Relaxed structures: Fm-3m TiN(100) on P4/nmm AgLaOS(001)

2 cells of TiN(100) on 1 of AgLaOS(001), with [010] along [100]; the film is strained by −4.3% and −4.3% in the plane and +1.6% along its normal. The learned potential PET-MAD placed the film on the substrate, for up to three pairs of terminations. DFT then relaxed up to 6 Å on each side of the interface, with the rest of the substrate held and the rest of the film rigid, and the same atoms of each slab alone.

The interface (4 Ag, 4 La, 12 N, 4 O, 4 S and 12 Ti atoms), relaxed in r2SCAN+rVV10:
40
Lattice="4.0521 0 0 0 4.0521 0 0 0 44.8" pbc="T T F"
Ag 0.002 4.048 7.216
S 4.042 2.021 8.419
La 2.024 4.052 10.069
O 2.026 2.026 11.285
O 4.051 4.051 11.259
La 0 2.026 12.514
S 2.026 0 14.05
Ag 0 0 15.788
Ag 2.026 2.026 15.788
S 0 2.026 17.526
La 2.026 0 19.061
O 0 0.001 20.283
O 2.027 2.026 20.311
La 0.001 2.027 21.526
S 2.028 0.003 23.131
Ag 2.029 2.029 24.451
N 0.006 0.005 26.656
Ti 2.032 0.005 26.732
N 2.032 2.031 26.712
Ti 0.006 2.031 26.826
N 2.032 0.005 28.816
N 0.006 2.031 28.82
Ti 0.006 0.005 28.873
Ti 2.032 2.031 28.966
Ti 2.032 0.005 30.997
Ti 0.006 2.031 30.991
N 0.006 0.005 31.059
N 2.032 2.031 31.066
Ti 0.006 0.005 33.202
N 2.033 0.004 33.172
N 0.007 2.031 33.172
Ti 2.032 2.031 33.202
N 0.005 0.003 35.331
Ti 2.029 0.003 35.311
Ti 0.003 2.029 35.311
N 2.031 2.029 35.331
Ti 0.005 0.003 37.352
Ti 2.031 2.029 37.352
N 2.032 0.005 37.585
N 0.005 2.031 37.585

The strained slab of Fm-3m TiN(100) alone (12 N and 12 Ti atoms), relaxed in r2SCAN+rVV10:
24
Lattice="4.0521 0 0 0 4.0521 0 0 0 24" pbc="T T F"
N 0.009 0.006 6.479
N 2.035 2.032 6.479
Ti 2.035 0.006 6.657
Ti 0.009 2.033 6.657
Ti 0.009 0.006 8.699
N 2.035 0.006 8.74
N 0.009 2.033 8.74
Ti 2.035 2.033 8.698
N 0.009 0.006 10.892
Ti 2.035 0.006 10.929
Ti 0.009 2.032 10.929
N 2.035 2.033 10.891
Ti 0.009 0.006 13.091
N 2.036 0.005 13.061
N 0.01 2.031 13.061
Ti 2.035 2.032 13.091
N 0.007 0.004 15.219
Ti 2.032 0.004 15.199
Ti 0.006 2.03 15.199
N 2.033 2.03 15.219
Ti 0.008 0.004 17.241
Ti 2.034 2.03 17.241
N 2.034 0.006 17.474
N 0.008 2.032 17.474
